Relaxed structures from a DFT study of cyclo[CCCH2CH2CCCHCH] adsorbed on Ru(0001)

They can include metastable forms and reference structures, such as a clean host or a free molecule. Learned potentials proposed many of the starting structures, and made any amorphous part.

A slab (C8H6Ru64), relaxed in rev-vdW-DF2 with the first 32 atoms held:
78
Lattice="10.8425 0 0 -5.4212 9.3898 0 0 0 22.5" pbc="T T F"
Ru 0 1.565 6
Ru 2.711 1.565 6
Ru 5.421 1.565 6
Ru 8.132 1.565 6
Ru -1.355 3.912 6
Ru 1.355 3.912 6
Ru 4.066 3.912 6
Ru 6.777 3.912 6
Ru -2.711 6.26 6
Ru 0 6.26 6
Ru 2.711 6.26 6
Ru 5.421 6.26 6
Ru -4.066 8.607 6
Ru -1.355 8.607 6
Ru 1.355 8.607 6
Ru 4.066 8.607 6
Ru 1.355 0.783 8.138
Ru 4.066 0.783 8.138
Ru 6.777 0.783 8.138
Ru 9.487 0.783 8.138
Ru 0 3.13 8.138
Ru 2.711 3.13 8.138
Ru 5.421 3.13 8.138
Ru 8.132 3.13 8.138
Ru -1.355 5.477 8.138
Ru 1.355 5.477 8.138
Ru 4.066 5.477 8.138
Ru 6.777 5.477 8.138
Ru -2.711 7.825 8.138
Ru 0 7.825 8.138
Ru 2.711 7.825 8.138
Ru 5.421 7.825 8.138
Ru -1.358 3.909 10.243
Ru 4.079 3.91 10.244
Ru 6.777 3.924 10.243
Ru -2.7 6.252 10.248
Ru -4.07 8.574 10.241
Ru 0.01 1.554 10.261
Ru 2.731 1.579 10.262
Ru 5.431 1.567 10.271
Ru 8.15 1.56 10.272
Ru 1.371 3.9 10.284
Ru -0.011 6.251 10.278
Ru 2.727 6.258 10.279
Ru 5.414 6.256 10.277
Ru -1.351 8.602 10.263
Ru 1.368 8.599 10.262
Ru 4.077 8.61 10.28
Ru 1.456 0.728 12.333
Ru 4.089 0.773 12.325
Ru 6.765 0.762 12.324
Ru 5.424 3.119 12.323
Ru 1.399 5.55 12.327
Ru 4.073 5.456 12.332
Ru 6.769 5.496 12.321
Ru -2.704 7.808 12.318
Ru -0.003 7.839 12.325
Ru 2.708 7.83 12.33
Ru 5.421 7.784 12.326
Ru 8.073 3.098 12.355
Ru -1.334 5.499 12.41
Ru 9.463 0.73 12.513
Ru 2.69 3.146 12.461
Ru 0.044 3.163 12.481
C 0.721 1.638 13.939
C -1.6 3.196 13.987
C 1.43 2.845 14.124
C -0.834 4.369 14.075
C -0.472 1.062 14.566
C 9.206 1.866 14.601
H 0.654 5.695 14.858
H 10.44 0.143 15.153
H 8.328 1.561 15.177
C 0.153 4.757 15.165
C 1.224 3.661 15.396
H 2.166 4.129 15.72
H -0.382 4.992 16.104
H 0.901 2.974 16.197

A slab (C8H6Ru64), relaxed in rev-vdW-DF2 with the first 32 atoms held:
78
Lattice="10.8425 0 0 -5.4212 9.3898 0 0 0 22.5" pbc="T T F"
Ru 0 1.565 6
Ru 2.711 1.565 6
Ru 5.421 1.565 6
Ru 8.132 1.565 6
Ru -1.355 3.912 6
Ru 1.355 3.912 6
Ru 4.066 3.912 6
Ru 6.777 3.912 6
Ru -2.711 6.26 6
Ru 0 6.26 6
Ru 2.711 6.26 6
Ru 5.421 6.26 6
Ru -4.066 8.607 6
Ru -1.355 8.607 6
Ru 1.355 8.607 6
Ru 4.066 8.607 6
Ru 1.355 0.783 8.138
Ru 4.066 0.783 8.138
Ru 6.777 0.783 8.138
Ru 9.487 0.783 8.138
Ru 0 3.13 8.138
Ru 2.711 3.13 8.138
Ru 5.421 3.13 8.138
Ru 8.132 3.13 8.138
Ru -1.355 5.477 8.138
Ru 1.355 5.477 8.138
Ru 4.066 5.477 8.138
Ru 6.777 5.477 8.138
Ru -2.711 7.825 8.138
Ru 0 7.825 8.138
Ru 2.711 7.825 8.138
Ru 5.421 7.825 8.138
Ru 0.011 1.557 10.248
Ru -1.359 3.879 10.239
Ru -4.068 8.604 10.243
Ru 1.368 8.605 10.244
Ru 4.066 8.619 10.243
Ru 2.7 1.556 10.279
Ru 5.438 1.563 10.279
Ru 8.125 1.561 10.277
Ru 1.36 3.907 10.263
Ru 4.079 3.904 10.262
Ru 6.787 3.915 10.279
Ru -2.701 6.249 10.261
Ru 0.021 6.274 10.262
Ru 2.721 6.262 10.271
Ru 5.44 6.254 10.272
Ru -1.34 8.595 10.284
Ru 6.784 0.762 12.332
Ru 9.48 0.802 12.321
Ru 4.11 0.855 12.327
Ru 0.007 3.113 12.318
Ru 2.708 3.144 12.325
Ru 5.419 3.136 12.33
Ru 8.132 3.089 12.325
Ru -1.256 5.426 12.332
Ru 1.379 5.468 12.326
Ru 4.055 5.457 12.325
Ru 2.714 7.815 12.322
Ru 1.376 0.804 12.411
Ru 5.363 7.792 12.353
Ru 6.754 5.425 12.516
Ru -0.02 7.842 12.46
Ru -2.666 7.858 12.481
C -1.981 6.337 13.941
C -4.312 7.884 13.987
C -1.278 7.546 14.125
C -3.548 9.059 14.075
C -3.173 5.757 14.568
C 6.5 6.554 14.601
H 3.349 1.005 14.863
C 2.856 0.063 15.168
H 7.743 4.837 15.155
H 5.625 6.244 15.178
C -1.484 8.364 15.395
H -0.545 8.841 15.713
H 2.317 0.29 16.106
H -1.798 7.678 16.2

A slab (C8H6Ru64), relaxed in rev-vdW-DF2 with the first 32 atoms held:
78
Lattice="10.8425 0 0 -5.4212 9.3898 0 0 0 22.5" pbc="T T F"
Ru 0 1.565 6
Ru 2.711 1.565 6
Ru 5.421 1.565 6
Ru 8.132 1.565 6
Ru -1.355 3.912 6
Ru 1.355 3.912 6
Ru 4.066 3.912 6
Ru 6.777 3.912 6
Ru -2.711 6.26 6
Ru 0 6.26 6
Ru 2.711 6.26 6
Ru 5.421 6.26 6
Ru -4.066 8.607 6
Ru -1.355 8.607 6
Ru 1.355 8.607 6
Ru 4.066 8.607 6
Ru 1.355 0.783 8.138
Ru 4.066 0.783 8.138
Ru 6.777 0.783 8.138
Ru 9.487 0.783 8.138
Ru 0 3.13 8.138
Ru 2.711 3.13 8.138
Ru 5.421 3.13 8.138
Ru 8.132 3.13 8.138
Ru -1.355 5.477 8.138
Ru 1.355 5.477 8.138
Ru 4.066 5.477 8.138
Ru 6.777 5.477 8.138
Ru -2.711 7.825 8.138
Ru 0 7.825 8.138
Ru 2.711 7.825 8.138
Ru 5.421 7.825 8.138
Ru 0.031 1.566 10.228
Ru 8.114 1.566 10.227
Ru 2.721 1.57 10.273
Ru 5.426 1.568 10.264
Ru -1.35 3.9 10.285
Ru 1.362 3.912 10.27
Ru 4.073 3.924 10.275
Ru 6.788 3.908 10.27
Ru -2.711 6.257 10.271
Ru 0.015 6.257 10.271
Ru 2.717 6.26 10.261
Ru 5.428 6.261 10.258
Ru -4.06 8.617 10.284
Ru -1.348 8.612 10.265
Ru 1.36 8.618 10.283
Ru 4.074 8.586 10.263
Ru 4.074 0.783 12.33
Ru 2.75 3.159 12.326
Ru 5.396 3.151 12.323
Ru -1.349 5.497 12.324
Ru 1.361 5.486 12.33
Ru 4.074 5.515 12.319
Ru 6.781 5.49 12.326
Ru -2.687 7.808 12.332
Ru -0.021 7.805 12.333
Ru 9.488 0.711 12.362
Ru 1.463 0.764 12.433
Ru 6.687 0.76 12.439
Ru 0 3.158 12.392
Ru 8.139 3.158 12.407
Ru 2.655 7.838 12.398
Ru 5.475 7.848 12.408
C 0.028 1.485 13.783
C 8.148 1.506 13.802
C 10.793 0.044 13.923
C 8.154 0.071 13.918
C -0.587 2.606 14.49
C 8.789 2.613 14.504
H -0.035 3.192 15.23
H 2.944 7.757 15.246
C 3.261 8.809 15.198
C 4.823 8.886 15.246
H 8.256 3.207 15.252
H 5.234 7.888 15.447
H 10.57 0.163 16.062
H 2.82 9.325 16.068
